Relaxed point defects in Sr4As2BrCl (P2/m)

Each is one defect in a periodic cell, named by the atoms that it adds and removes. Nearby atoms may have rearranged, and its site needn't be the most stable one. Unless it was free, the lattice is the bulk crystal's, which may come from another functional.

One As vacancy (As11Br6Cl6Sr24, charge +3), relaxed in r2SCAN+rVV10:
47
Lattice="7.6294 -9.0275 -0.0423 2.6295 9.0275 -7.3618 4.9999 9.0275 7.3195" pbc="T T T"
Sr 7.883 4.497 -5.466
Sr 11.424 2.477 -5.437
Sr 3.834 6.518 -5.36
Sr 7.655 -0.01 -5.252
Cl 5.081 9.047 -3.888
As 8.979 -2.237 -3.766
As 8.969 2.21 -3.781
Cl 5.122 4.438 -3.688
As 8.937 6.741 -3.736
Sr 10.035 0.001 -1.967
Sr 9.965 4.518 -1.964
Sr 9.978 9.021 -2.004
Sr 2.375 4.489 -1.911
Sr 6.607 -2.264 -1.78
Sr 6.604 2.267 -1.782
Sr 6.591 6.774 -1.804
Sr 6.604 11.261 -1.805
As 7.617 -4.611 -0.054
As 7.643 -0.01 -0.061
Br 11.457 2.288 -0.074
Br 11.544 6.868 -0.076
Br 11.534 11.183 -0.072
Br 3.728 -2.158 -0.019
Br 3.717 2.16 -0.013
As 7.631 4.513 -0.043
Br 3.802 6.739 -0.014
As 7.616 9.035 -0.029
As 7.643 13.637 -0.037
Sr 8.653 -2.237 1.717
Sr 8.67 2.247 1.719
Sr 8.656 6.76 1.696
Sr 8.652 11.29 1.689
Sr 12.886 4.537 1.822
Sr 5.28 0.005 1.915
Sr 5.296 4.507 1.876
Sr 5.224 9.028 1.88
As 6.321 2.285 3.648
Cl 10.141 4.591 3.596
Cl 10.13 9.026 3.614
Cl 2.5 4.514 3.658
As 6.289 6.817 3.693
As 6.284 11.264 3.677
Cl 10.177 -0.005 3.782
Sr 7.606 9.037 5.163
Sr 11.428 2.51 5.268
Sr 3.834 6.55 5.35
Sr 7.377 4.529 5.377

One Sr vacancy (As12Br6Cl6Sr23, charge -2), relaxed in r2SCAN+rVV10:
47
Lattice="7.6294 -9.0275 -0.0423 2.6295 9.0275 -7.3618 4.9999 9.0275 7.3195" pbc="T T T"
Sr 3.689 6.822 -5.593
Sr 8.033 0.078 -5.493
Sr 8.017 4.448 -5.487
As 8.95 -2.241 -3.745
As 8.876 2.267 -3.673
Cl 5.088 4.534 -3.683
As 8.946 6.78 -3.73
Cl 12.784 4.724 -3.599
Cl 5.163 8.771 -3.511
Sr 10 0.043 -2.04
Sr 10.007 4.484 -2.036
Sr 10.002 9.009 -1.988
Sr 6.569 -2.176 -1.868
Sr 2.325 4.516 -1.905
Sr 6.564 2.277 -1.79
Sr 6.597 6.748 -1.818
Sr 6.555 11.27 -1.834
As 7.56 -4.394 -0.151
Br 3.864 2.267 -0.124
Br 11.459 2.256 -0.056
Br 11.428 6.761 -0.051
Br 11.444 11.279 -0.084
Br 3.804 -2.236 -0.021
As 7.64 0.015 -0.019
As 7.644 4.519 -0.009
Br 3.817 6.768 0.006
As 7.641 9.035 -0.036
As 7.653 13.503 -0.035
Sr 8.665 -2.308 1.699
Sr 8.686 2.25 1.744
Sr 8.695 6.766 1.737
Sr 8.693 11.282 1.762
Sr 5.232 0.009 1.884
Sr 5.23 4.487 1.89
Sr 12.908 4.536 1.865
Sr 5.274 9.017 1.921
Cl 10.119 0.031 3.55
Cl 10.112 4.543 3.527
As 6.307 2.25 3.648
As 6.332 6.75 3.625
Cl 10.078 9.004 3.603
As 6.306 11.287 3.627
Sr 7.374 4.515 5.38
Sr 7.337 9.042 5.424
Sr 3.95 6.729 5.532
Sr 11.659 2.251 5.625
As 4.977 8.941 7.247

One interstitial Cl atom (As12Br6Cl7Sr24, charge -1), relaxed in r2SCAN+rVV10:
49
Lattice="7.6294 -9.0275 -0.0423 2.6295 9.0275 -7.3618 4.9999 9.0275 7.3195" pbc="T T T"
Sr 11.273 2.279 -5.605
Sr 7.885 -0.004 -5.518
Sr 7.856 4.53 -5.468
Sr 3.67 6.767 -5.547
As 8.852 -2.267 -3.775
As 8.858 2.26 -3.764
Cl 5.194 0.093 -3.743
Cl 5.131 4.508 -3.739
As 8.952 6.785 -3.747
Cl 5.122 8.957 -3.747
Cl 4.929 12.922 -3.404
Sr 9.903 0.013 -2.029
Sr 2.314 4.536 -1.974
Sr 9.999 4.482 -2.017
Sr 10.02 9.055 -2.023
Sr 6.481 -2.251 -1.891
Sr 6.525 2.339 -1.847
Sr 6.647 6.796 -1.827
Sr 6.604 11.226 -1.732
Br 3.893 6.803 -0.49
Br 11.53 6.741 -0.156
As 7.57 -4.505 -0.086
As 7.499 0.062 -0.125
As 0.052 0 0.014
Br 11.42 2.136 0.001
Br 3.805 2.382 0.015
As 7.644 4.541 -0.047
As 7.703 8.984 0.004
Br 11.462 11.273 -0.029
As 7.693 13.504 -0.003
Br 3.806 -2.251 0.08
Sr 8.493 -2.194 1.561
Sr 8.618 2.273 1.724
Sr 8.84 6.734 1.71
Sr 12.905 4.442 1.829
Sr 8.723 11.249 1.765
Sr 5.197 0.05 1.921
Sr 5.313 4.652 1.962
Sr 5.34 8.884 1.974
Cl 3.389 6.753 2.777
Cl 10.217 4.487 3.542
As 6.248 2.295 3.639
As 6.357 11.245 3.641
Cl 9.925 0.593 3.823
As 6.712 6.765 3.775
Sr 7.451 4.434 5.435
Sr 11.625 2.246 5.498
Sr 7.472 9.083 5.453
Sr 4.135 6.734 5.564

One interstitial Br atom (As12Br7Cl6Sr24, charge +1), loosely relaxed in r2SCAN+rVV10:
49
Lattice="7.6294 -9.0275 -0.0423 2.6295 9.0275 -7.3618 4.9999 9.0275 7.3195" pbc="T T T"
Sr 11.13 2.41 -5.605
Sr 3.712 6.841 -5.587
Sr 7.853 -0.157 -5.511
Sr 7.294 4.227 -5.382
As 8.749 2.122 -3.794
As 8.918 6.741 -3.774
As 8.936 -2.346 -3.706
Cl 5.106 9.053 -3.703
Cl 5.137 4.531 -3.557
Cl 5.248 13.403 -3.557
Sr 2.614 4.389 -2.273
Sr 9.991 4.419 -2.205
Sr 10.059 -0.005 -2.114
Sr 10.046 8.98 -2.05
Sr 6.6 6.737 -1.858
Sr 6.681 11.263 -1.863
Sr 6.572 2.181 -1.752
Sr 6.672 15.663 -1.754
Sr 6.734 -2.285 -1.532
Br 7.874 -4.993 -0.761
Br 11.523 2.214 -0.162
Br 3.864 6.622 -0.181
Br 11.484 6.64 -0.153
Br 11.543 11.172 -0.236
Br 3.811 -2.26 -0.112
As 7.677 4.505 -0.119
As 7.731 8.931 -0.136
As 0.018 0.008 -0.005
As 7.846 0.07 -0.031
Br 3.765 2.237 -0.047
As 7.83 13.477 0.019
As 7.119 -3.564 1.647
Sr 8.767 2.384 1.687
Sr 8.738 6.69 1.703
Sr 5.385 8.945 1.721
Sr 8.763 11.095 1.656
Sr 9.242 -1.809 1.8
Sr 5.382 -0.052 1.782
Sr 5.306 4.426 1.836
Sr 12.969 4.441 1.783
As 6.382 11.149 3.489
As 6.387 2.191 3.569
Cl 10.192 4.395 3.62
As 6.281 6.718 3.558
Cl 10.126 8.93 3.654
Cl 10.1 -0.043 3.806
Sr 11.58 1.898 5.208
Sr 7.432 4.469 5.286
Sr 7.387 8.94 5.325

One interstitial Br atom (As12Br7Cl6Sr24, charge -1), loosely relaxed in r2SCAN+rVV10:
49
Lattice="7.6294 -9.0275 -0.0423 2.6295 9.0275 -7.3618 4.9999 9.0275 7.3195" pbc="T T T"
Sr 11.257 2.307 -5.602
Sr 7.895 -0.005 -5.525
Sr 7.824 4.525 -5.476
Sr 3.693 6.77 -5.505
As 8.848 -2.265 -3.776
Cl 5.203 0.08 -3.761
As 8.832 2.267 -3.777
As 8.918 6.79 -3.765
Cl 5.128 4.517 -3.729
Cl 5.124 8.941 -3.741
Cl 4.901 12.818 -3.346
Sr 9.875 0.033 -2.033
Sr 2.301 4.55 -1.96
Sr 9.991 4.493 -2.043
Sr 10.036 9.037 -2.043
Sr 6.444 -2.249 -1.94
Sr 6.501 2.377 -1.871
Sr 6.644 6.814 -1.822
Sr 6.637 11.215 -1.702
Br 3.886 6.831 -0.512
As 7.432 0.09 -0.168
Br 11.554 6.726 -0.178
As 7.524 -4.506 -0.116
As 7.655 4.55 -0.062
As 0.088 0.006 0.04
Br 11.424 2.116 0.02
Br 3.791 2.418 0.029
As 7.742 8.976 0.01
Br 11.472 11.25 -0.042
As 7.745 13.481 0.034
Br 3.802 -2.251 0.083
Sr 8.37 -2.173 1.484
Sr 8.606 2.267 1.695
Sr 8.861 6.721 1.713
Sr 12.927 4.428 1.836
Sr 8.76 11.231 1.786
Sr 5.156 0.071 1.927
Sr 5.36 4.63 1.953
Sr 5.388 8.898 1.972
Br 3.304 6.731 2.831
Cl 10.234 4.501 3.505
As 6.252 2.291 3.643
As 6.388 11.242 3.655
Cl 9.906 0.68 3.818
As 6.732 6.761 3.783
Sr 7.48 4.421 5.429
Sr 11.647 2.226 5.498
Sr 7.502 9.078 5.464
Sr 4.208 6.717 5.662

One interstitial Sr atom (As12Br6Cl6Sr25, charge +2), relaxed in r2SCAN+rVV10:
49
Lattice="7.6294 -9.0275 -0.0423 2.6295 9.0275 -7.3618 4.9999 9.0275 7.3195" pbc="T T T"
Sr 11.278 2.251 -5.654
Sr 7.934 4.529 -5.555
Sr 3.653 6.779 -5.624
Sr 7.903 0.028 -5.498
As 8.917 -2.214 -3.763
As 8.883 2.32 -3.774
Cl 5.162 4.586 -3.784
As 9.085 6.748 -3.776
Cl 5.174 8.985 -3.768
Cl 5.12 -0.006 -3.69
Cl 5.151 13.41 -3.667
Sr 6.655 6.758 -2.302
Sr 9.926 0.111 -2.088
Sr 10.003 4.476 -2.002
Sr 2.386 4.583 -1.951
Sr 10.063 8.928 -1.908
Sr 6.62 -2.233 -1.794
Sr 6.547 2.259 -1.835
Sr 6.573 11.204 -1.737
Br 3.46 6.946 -0.288
Br 3.818 -2.261 -0.055
As 7.637 0.052 -0.061
Br 11.47 6.702 -0.077
Br 11.443 11.267 -0.065
As 7.639 13.5 -0.057
As 7.683 -4.488 -0.048
Br 3.803 2.205 0.02
Br 11.422 2.309 -0.021
As 7.603 4.507 -0.03
As 7.643 8.962 0.027
Sr 6.052 6.729 0.783
Sr 8.73 -2.226 1.694
Sr 8.668 2.23 1.76
Sr 8.724 11.302 1.753
Sr 5.323 -0.053 1.859
Sr 12.948 4.544 1.872
Sr 9.034 6.74 1.946
Sr 5.123 9.393 2.15
Sr 5.119 4.07 2.186
Cl 10.157 0.063 3.607
Cl 10.14 4.489 3.634
As 6.303 6.73 3.625
As 6.409 11.365 3.721
As 6.376 2.097 3.775
Sr 7.384 4.461 5.428
Sr 7.377 9.025 5.415
Sr 11.598 2.308 5.552
Sr 3.948 6.733 5.567
As 12.615 -0.009 7.229
